Relaxed structures: amorphous Ga95W5 oxide

A learned potential made each cell by melting and quenching, and DFT then relaxed it at 0 K.

A cell of the glass, with its volume free (Ga36O60W2), relaxed in r2SCAN+rVV10:
98
Lattice="10.6081 0 0 0 10.6081 0 0 0 10.6081" pbc="T T T"
O 6.399 8.059 0.215
Ga 5.04 6.65 0.333
O 2.605 8.537 0.269
Ga 0.91 9.027 0.638
O 6.395 1.83 1.017
Ga 9.194 5.153 1.116
O 2.01 5.759 1.076
O 9.017 6.966 1.104
Ga 5.147 0.486 1.34
O 7.793 3.962 1.366
Ga 0.338 1.635 1.539
O 1.55 3.006 1.657
O 0.698 10.461 1.716
O 3.472 1.076 1.758
O 4.453 7.238 1.933
O 0.667 7.882 2.054
Ga 7.707 2.315 2.248
O 4.071 3.782 2.198
Ga 2.577 7.347 2.162
Ga 6.448 8.341 2.164
O 8.179 9.251 2.398
O 9.338 1.523 2.468
Ga 1.35 4.736 2.516
O 5.452 9.837 2.643
O 10.058 4.615 2.657
Ga 9.533 7.911 2.727
O 7.019 6.77 2.834
W 3.231 2.466 2.936
O 2.684 8.979 3.332
O 1.491 1.271 3.64
O 2.137 6.139 3.606
Ga 1.159 10.009 3.629
Ga 8.678 0.087 3.705
O 7.145 1.319 3.674
O 2.09 3.636 4.095
Ga 4.286 9.331 4.061
O 10.046 9.261 4.14
O 4.424 2.023 4.236
Ga 9.043 4.908 4.233
O 9.558 6.696 4.152
Ga 6.23 6.358 4.389
O 7.313 4.795 4.82
O 5.241 7.942 4.836
Ga 0.588 2.275 4.938
Ga 2.975 5.168 4.915
O 4.807 5.196 4.886
O 9.756 1.061 5.13
Ga 5.963 1.206 5.082
O 10.166 3.856 5.284
O 7.578 10.188 5.519
O 4.886 10.354 5.539
Ga 9.338 7.764 5.61
O 1.664 10.039 5.637
O 7.482 7.383 5.926
Ga 5.826 4.173 6.109
Ga 6.221 8.995 6.09
O 6.615 2.478 6.29
O 1.78 1.96 6.365
Ga 9.129 0.052 6.504
O 2.06 5.008 6.498
Ga 0.248 4.865 6.679
O 9.993 6.434 6.854
O 9.672 8.936 7.021
O 4.252 3.766 7.124
W 1.998 0.164 7.22
Ga 2.467 3.337 7.565
O 6.231 5.268 7.62
Ga 7.155 6.814 7.704
O 6.122 8.395 7.889
O 8.744 1.062 7.985
Ga 7.095 2.038 8.042
O 0.41 3.596 8.015
O 2.908 9.361 8.002
O 0.49 0.147 8.108
O 6.036 0.455 8.057
O 2.977 1.455 8.332
Ga 10.216 7.616 8.345
Ga 4.635 4.765 8.743
O 1.229 6.868 8.946
Ga 4.603 1.197 9.016
O 8.494 7.077 8.964
O 5.505 2.779 9.179
O 7.992 3.247 9.212
O 2.804 4.229 9.225
Ga 2.811 7.916 9.169
Ga 9.834 3.148 9.331
O 4.161 6.7 9.269
Ga 6.24 9.6 9.293
Ga 9.534 0.139 9.445
O 10.237 8.97 9.879
Ga 1.5 5.26 10.007
O 7.93 9.929 10.019
O 10.217 1.619 10.35
O 4.841 10.418 10.257
O 10.33 4.644 10.355
O 5.658 5.027 10.38
Ga 8.322 8.143 10.498
Ga 6.601 3.46 10.567

A cell of the glass, with its volume free (Ga36O60W2), relaxed in r2SCAN+rVV10:
98
Lattice="10.5357 0 0 0 10.5357 0 0 0 10.5357" pbc="T T T"
O 4.549 4.256 0.227
O 0.536 0.537 0.506
O 3.734 6.754 0.602
Ga 0.509 9.215 0.746
O 7.636 9.743 0.749
O 8.428 6.878 0.908
Ga 4.894 0.713 1.041
Ga 6.843 7.98 1.042
O 2.196 8.661 1.045
O 9.398 3.271 1.186
O 6.785 4.145 1.249
Ga 2.635 3.406 1.28
O 0.67 6.12 1.599
O 4.632 9.447 1.59
Ga 10.363 1.769 1.729
O 3.609 1.88 1.695
Ga 2.298 6.856 1.812
Ga 5.197 4.991 1.906
O 6.362 1.193 2.147
O 5.934 6.736 2.283
O 10.062 8.743 2.258
O 1.318 2.563 2.414
Ga 8.178 4 2.389
O 3.253 4.887 2.388
Ga 9.733 6.83 2.367
Ga 7.685 10.44 2.537
O 9.33 0.813 2.924
O 7.404 8.567 2.873
Ga 2.58 1.363 3.333
Ga 3.668 9.279 3.262
O 8.881 5.465 3.404
O 1.852 10.167 3.429
O 5.158 3.574 3.49
O 2.848 7.542 3.471
Ga 5.649 1.629 3.819
O 4.182 0.472 3.872
Ga 0.228 9.409 3.859
O 7.863 3.094 3.994
Ga 3.395 4.208 4.149
W 6.479 7.491 4.137
O 0.159 7.539 4.432
O 5.062 8.491 4.441
O 7.198 0.409 4.473
O 6.233 5.786 4.555
O 2.618 2.589 4.748
O 1.743 5.064 4.715
Ga 8.997 1.342 4.808
Ga 1.873 6.874 4.903
Ga 8.894 4.343 5.064
O 10.116 2.891 5.191
Ga 6.012 4 5.227
O 7.847 7.82 5.345
O 9.953 10.251 5.25
Ga 1.233 3.474 5.617
O 5.661 2.181 5.665
O 4.306 4.664 5.745
Ga 9.51 7.203 5.851
Ga 6.721 0.805 6.289
O 7.457 4.278 6.345
O 9.653 5.458 6.402
O 2.328 7.569 6.51
O 8.469 1.113 6.716
O 5.559 7.81 6.957
Ga 9.485 9.993 7.129
O 10.143 8.178 7.217
O 2.854 0.893 7.343
O 1.874 3.853 7.303
Ga 3.688 4.167 7.358
Ga 3.901 7.392 7.468
O 5.554 0.104 7.552
Ga 8.161 5.105 7.823
O 0.473 10.357 8.103
O 4.206 5.676 8.287
Ga 1.226 8.032 8.271
Ga 6.652 8.162 8.329
O 7.866 9.604 8.329
W 4.202 1.003 8.377
O 4.502 2.834 8.401
O 7.89 6.796 8.53
Ga 0.884 4.511 8.812
O 3.067 8.463 8.785
O 1.603 6.232 8.89
O 0.047 2.84 8.955
O 7.412 3.794 9.048
O 9.631 5.106 9.227
Ga 0.073 1.053 9.295
Ga 7.457 0.206 9.76
Ga 9.293 6.869 9.818
O 10.502 8.246 9.803
O 8.812 1.378 9.851
Ga 9 3.279 9.885
Ga 3.239 5.556 9.861
O 3.72 0.213 9.956
O 5.955 1.412 10.042
O 5.772 8.246 10.002
Ga 6.019 3.346 10.157
O 2.076 4.106 10.239
Ga 3.826 8.611 10.53

A cell of the glass, with its volume free (Ga36O60W2), relaxed in r2SCAN+rVV10:
98
Lattice="10.615 0 0 0 10.615 0 0 0 10.615" pbc="T T T"
O 0.178 1.239 0.151
O 0.832 9.365 0.217
O 3.378 7.007 0.4
Ga 1.916 0.276 0.528
Ga 6.005 2.536 0.639
Ga 9.618 9.957 0.576
O 8.944 8.215 0.842
Ga 0.815 2.884 1.03
O 0.585 6.223 1.043
O 3.31 9.712 0.959
Ga 5.138 10.144 1.087
O 9.722 3.59 1.254
O 6.797 4.052 1.341
O 2.397 1.787 1.498
O 5.473 1.219 1.831
Ga 3.4 8.108 1.912
O 6.894 6.926 2.092
O 8.542 10.267 2.149
O 5.077 8.809 2.471
O 4.715 5.034 2.618
Ga 8.168 8.322 2.575
W 6.587 5.293 2.725
Ga 0.595 6.75 2.772
O 0.608 0.353 2.863
O 0.949 3.075 2.947
Ga 9.821 3.917 3.139
O 2.27 7.485 3.248
O 8.275 4.967 3.305
O 9.909 7.96 3.269
Ga 9.435 0.62 3.447
O 3.352 0.266 3.531
W 1.979 1.469 3.472
Ga 4.974 1.445 3.683
O 8.967 2.347 3.781
O 3.542 2.689 3.91
O 0.286 5.334 3.911
O 6.093 2.899 4.132
Ga 4.447 4.269 4.327
O 7.189 8.417 4.318
Ga 5.398 8.997 4.289
O 6.012 5.434 4.627
Ga 10.154 8.894 4.822
O 5.745 0.159 4.863
Ga 7.681 2.66 5.063
Ga 2.5 7.909 5.148
O 9.265 10.448 5.059
O 1.338 1.619 5.153
O 1.298 9.342 5.161
O 4.241 8.183 5.406
O 3.12 4.943 5.526
Ga 1.227 5.124 5.475
O 8.369 4.2 5.809
O 9.399 7.819 6.065
Ga 7.607 8.103 6.124
O 1.357 6.821 6.204
Ga 6.752 5 6.341
O 0.482 3.796 6.479
Ga 6.421 0.393 6.607
O 7.457 1.889 6.741
Ga 1.126 10.321 6.723
Ga 1.562 2.29 6.911
O 5.284 3.909 6.873
O 2.744 0.531 6.974
O 6.872 6.687 6.987
Ga 3.7 4.735 7.317
O 7.025 9.431 7.302
Ga 9.41 4.04 7.374
Ga 10.461 7.293 7.504
O 0.215 1.128 7.55
O 5.323 1.083 7.937
O 2.743 3.264 7.929
O 9.551 5.759 7.861
O 0.644 8.993 7.881
O 7.343 4.385 8.244
Ga 6.243 2.811 8.344
Ga 3.85 0.081 8.388
O 3.485 5.88 8.739
Ga 7.702 6.248 8.719
O 3.447 8.863 8.824
O 8.816 7.853 8.914
O 9.682 3.117 8.982
Ga 9.822 1.284 9.091
Ga 7.363 9.113 9.222
O 0.875 6.894 9.312
Ga 4.474 7.334 9.417
Ga 1.66 8.603 9.352
O 6.268 7.386 9.466
O 8.785 10.47 9.605
O 2.852 0.993 9.666
Ga 3.131 2.822 9.694
O 4.91 3.128 9.863
O 7.359 2.35 10
O 5.972 9.984 10.136
Ga 8.542 3.779 10.418
O 8.482 5.605 10.364
Ga 2.043 5.809 10.368
Ga 9.787 6.9 10.458
O 1.94 3.966 10.554

A cell of the glass, with its volume free (Ga38O63W2), relaxed in r2SCAN+rVV10:
103
Lattice="10.7809 0 0 0 10.7809 0 0 0 10.7809" pbc="T T T"
Ga 3.763 3.95 0.036
O 1.915 0.185 0.112
O 8.854 3.461 0.065
O 7.351 6.019 0.056
Ga 7.223 7.89 0.132
O 5.634 8.884 0.126
O 2.663 2.511 0.532
Ga 5.913 1.893 0.583
O 2.442 5.293 0.593
O 5.371 3.574 0.909
O 4.698 0.494 0.976
W 9.145 1.534 0.999
Ga 10.118 7.755 1.041
Ga 8.601 5.009 1.054
O 10.26 5.915 1.113
O 0.908 8.561 1.467
Ga 2.844 0.944 1.576
O 7.453 1.898 1.642
O 8.359 8.013 1.607
O 3.941 7.53 1.724
Ga 4.783 9.443 1.71
O 9.005 10.631 1.725
Ga 1.115 5.331 1.819
O 10.521 2.167 1.876
Ga 2.257 8.24 2.645
O 3.186 9.929 2.571
O 8.303 4.512 2.743
Ga 8.057 9.442 2.759
O 6.189 9.283 2.967
Ga 4.113 6.092 3.128
O 2.088 6.39 3.091
O 0.597 4.264 3.194
O 5.835 5.613 3.238
O 2.338 1.49 3.273
Ga 6.72 4.085 3.596
Ga 0.521 2.323 3.67
O 0.162 0.456 3.991
O 3.453 4.476 3.967
Ga 1.949 10.651 4.235
O 5.788 2.539 4.267
Ga 9.35 4.86 4.343
O 9.841 6.613 4.314
O 9.606 2.983 4.39
O 1.753 8.771 4.367
O 4.169 7.495 4.454
O 8.585 9.37 4.48
Ga 1.717 4.765 4.606
Ga 5.614 8.669 4.651
Ga 4.258 3.323 5.099
Ga 9.72 0.001 5.305
O 1.502 3.024 5.258
O 7.624 4.623 5.283
Ga 6.375 1.122 5.395
Ga 9.437 7.954 5.427
O 5.206 10.382 5.37
Ga 2.633 7.53 5.474
O 8.199 1.097 5.556
O 6.56 7.555 5.739
O 1.668 6.028 5.928
O 10.615 9.301 6.032
O 2.339 0.07 6.139
Ga 9.404 2.677 6.166
Ga 6.409 5.701 6.186
O 10.253 4.545 6.347
O 5.073 4.436 6.436
O 10.668 1.294 6.515
O 3.766 2.241 6.496
Ga 1.879 1.883 6.645
O 3.06 8.559 6.951
Ga 4.094 10.212 6.989
O 8.749 7.844 7.144
Ga 1.319 9.237 7.127
O 6.191 1.6 7.202
W 0.311 5.64 7.637
Ga 6.93 8.103 7.624
Ga 5.091 3.033 7.766
O 0.557 7.438 7.768
O 5.713 9.497 7.875
O 8.891 2.452 7.991
O 6.444 6.343 7.962
O 8.916 10.586 7.999
Ga 7.576 1.017 8.276
Ga 10.513 0.919 8.402
O 1.365 1.93 8.448
O 1.587 4.822 8.434
Ga 9.472 8.856 8.583
O 0.649 10.035 8.62
O 3.807 0.155 8.746
O 9.651 5.356 8.787
O 6.706 3.798 8.863
Ga 8.571 3.894 9.072
O 4.037 2.889 9.238
O 7.738 8.547 9.333
Ga 6.152 5.409 9.523
Ga 5.331 10.218 9.586
Ga 2.703 1.499 9.654
O 6.604 0.842 9.876
O 2.719 8.281 9.92
O 4.456 5.638 10.022
O 9.734 1.081 10.151
O 10.328 8.47 10.168
Ga 1.289 9.312 10.37
Ga 3.335 6.871 10.778

A cell of the glass, with its volume free (Ga38O63W2), relaxed in r2SCAN+rVV10:
103
Lattice="10.7133 0 0 0 10.7133 0 0 0 10.7133" pbc="T T T"
W 3.956 5.156 0.123
O 9.67 5.448 0.059
Ga 4.325 1.159 0.269
O 0.786 3.204 0.302
O 6.078 1.746 0.42
Ga 7.015 3.361 0.449
O 5.666 4.775 0.355
O 4.121 7.128 0.459
Ga 8.856 8.151 0.493
O 0.626 0.254 0.562
Ga 7.504 0.388 0.782
Ga 5.003 8.762 0.78
Ga 1.43 7.288 0.857
O 4.07 10.267 1.149
O 8.777 9.838 1.265
O 10.563 8.051 1.411
O 3.153 1.793 1.599
Ga 1.997 3.188 1.691
O 3.286 4.551 1.694
Ga 8.976 5.214 1.825
O 7.907 6.849 1.757
O 7.863 3.808 1.949
Ga 10.614 9.923 1.911
O 1.88 9.477 2.405
O 5.775 8.649 2.522
O 1.842 6.591 2.617
Ga 3.007 0.236 2.685
O 7.218 0.749 2.695
O 5.865 5.944 3.169
W 6.909 7.498 3.239
O 10.244 0.345 3.301
O 1.1 3.459 3.287
O 9.843 5.598 3.359
Ga 2.128 8.121 3.59
O 8.48 8.48 3.593
Ga 0.856 5.287 3.662
Ga 5.848 1.17 3.828
O 4.303 0.316 4.04
Ga 8.549 0.635 4.053
O 2.009 1.093 4.153
Ga 0.32 1.879 4.197
O 9.176 2.408 4.242
Ga 5.871 4.767 4.537
O 5.681 2.94 4.625
O 0.824 8.644 4.805
Ga 9.739 8.545 4.889
O 3.326 8.027 4.972
O 6.622 7.589 5.081
O 7.579 5.086 5.21
O 6.974 0.735 5.327
O 1.546 5.752 5.341
Ga 8.72 3.659 5.47
Ga 3.087 1.075 5.649
O 9.166 10.178 5.591
Ga 3.196 6.416 5.863
O 4.726 5.423 5.957
O 9.59 7.08 6.037
O 0.264 1.596 6.11
O 10.329 4.181 6.114
Ga 7.73 6.716 6.271
Ga 6.109 2.299 6.408
Ga 1.89 8.806 6.351
O 4.664 1.203 6.664
Ga 0.258 5.762 6.827
O 2.854 10.268 6.808
Ga 7.643 10.354 6.76
O 2.515 2.568 6.887
O 7.786 2.883 6.909
Ga 10.429 0.261 7.212
Ga 0.727 3.065 7.241
O 2.376 7.282 7.365
O 7.88 8.497 7.448
O 0.304 9.176 7.38
Ga 5.404 5.173 7.735
O 5.312 3.371 7.813
O 7.04 5.952 7.803
O 8.754 0.619 7.926
Ga 4.423 10.43 7.915
O 6.281 10.385 8.003
O 1.284 4.723 8.088
Ga 9.631 8.086 8.063
Ga 3.689 2.609 8.298
O 9.85 6.247 8.345
Ga 8.448 2.384 8.638
O 0.701 0.677 8.804
O 10.234 3.004 8.775
O 4.643 8.68 8.776
O 4.19 5.887 8.915
Ga 6.622 8.757 8.987
Ga 3.222 7.501 9.062
O 3.834 0.979 9.223
Ga 8.279 5.682 9.342
O 7.647 3.913 9.498
O 9.858 8.873 9.695
Ga 0.48 4.701 9.816
Ga 0.769 9.811 9.769
O 3.485 3.611 9.92
O 7.646 7.376 9.929
O 1.999 8.472 10.121
Ga 10.596 1.696 10.276
O 8.664 1.611 10.493
O 1.895 5.845 10.497
O 6.457 9.624 10.677

A cell of the glass, with its volume free (Ga38O63W2), relaxed in r2SCAN+rVV10:
103
Lattice="10.8035 0 0 0 10.8035 0 0 0 10.8035" pbc="T T T"
O 2.216 7.022 0.013
Ga 7.745 10.51 0.142
O 2.099 4.033 0.165
Ga 4.601 10.781 0.384
O 6.377 6.226 0.518
O 9.661 10.527 0.607
O 10.082 7.699 0.887
Ga 6.313 8.109 0.856
Ga 3.099 8.42 0.95
O 1.712 9.713 0.959
O 3.527 1.321 1.089
Ga 2.626 5.527 1.083
O 9.55 4.864 1.329
O 4.339 4.704 1.382
Ga 10.396 1.368 1.611
O 6.839 9.826 1.683
Ga 0.065 9.199 1.764
O 3.995 9.83 1.988
O 1.294 2.128 2.133
Ga 2.188 0.424 2.185
Ga 10.452 6.321 2.185
O 3.385 6.995 2.196
W 5.528 5.632 2.433
O 1.362 5.274 2.532
O 9.212 2.456 2.593
O 6.041 7.399 2.619
O 6.879 4.476 2.699
O 0.222 10.772 2.774
Ga 8.705 4.253 2.881
O 0.591 7.786 3.024
Ga 1.562 3.512 3.276
Ga 7.353 9.783 3.385
O 9.27 5.889 3.634
Ga 2.16 7.028 3.656
Ga 4.122 9.698 3.783
O 2.765 0.248 4.028
O 4.715 5.464 4.003
O 8.701 8.667 3.996
O 8.316 0.433 4.076
Ga 9.61 1.852 4.351
O 0.081 3.442 4.431
O 2.993 3.408 4.441
O 5.811 9.828 4.398
O 3.218 8.308 4.532
O 8.303 2.933 5.148
O 1.952 5.88 5.15
Ga 8.995 7.146 5.099
Ga 9.152 10.107 5.31
Ga 1.528 0.074 5.444
O 10.556 0.631 5.46
O 5.472 1.666 5.506
Ga 3.653 5.117 5.499
Ga 3.762 2.238 5.689
Ga 0.481 4.779 5.658
O 6.44 4.87 5.97
Ga 5.929 10.78 6.016
O 9.992 5.986 6.173
O 7.563 7.328 6.309
O 9.758 8.684 6.314
O 4.298 6.672 6.426
Ga 3.338 8.361 6.405
O 1.62 9.29 6.406
O 2.513 1.173 6.603
W 7.351 3.488 6.575
O 7.642 10.347 6.596
O 4.01 3.784 6.753
O 4.549 9.803 6.828
Ga 6.031 6.641 7.055
O 0.629 4.182 7.359
Ga 7.925 8.763 7.547
O 8.593 4.176 7.606
Ga 0.236 8.934 7.663
O 6.548 2.391 7.795
Ga 10.044 5.57 8.03
O 6.225 8.21 8.24
O 3.141 8.202 8.307
Ga 2.413 0.659 8.41
O 0.455 7.197 8.4
Ga 4.456 4.277 8.464
O 5.932 5.392 8.486
O 0.698 10.66 8.625
O 2.856 5.186 8.72
Ga 4.692 9.162 8.711
O 9.408 9.149 8.77
Ga 1.448 3.922 9.041
Ga 2.163 6.853 9.006
O 2.337 2.299 9.199
O 8.606 6.363 9.159
O 3.876 10.761 9.346
O 8.245 0.849 9.451
Ga 10.045 0.467 9.622
O 10.69 4.777 9.635
Ga 6.74 2.179 9.652
O 4.943 3.116 9.821
Ga 7.141 5.414 9.88
Ga 9.198 7.842 10.098
O 7.756 3.674 10.272
O 7.594 8.696 10.453
O 10.423 2.091 10.652
Ga 9.598 3.754 10.66
O 4.75 8.771 10.704
O 6.187 0.81 10.793
Ga 3.371 2.738 10.779
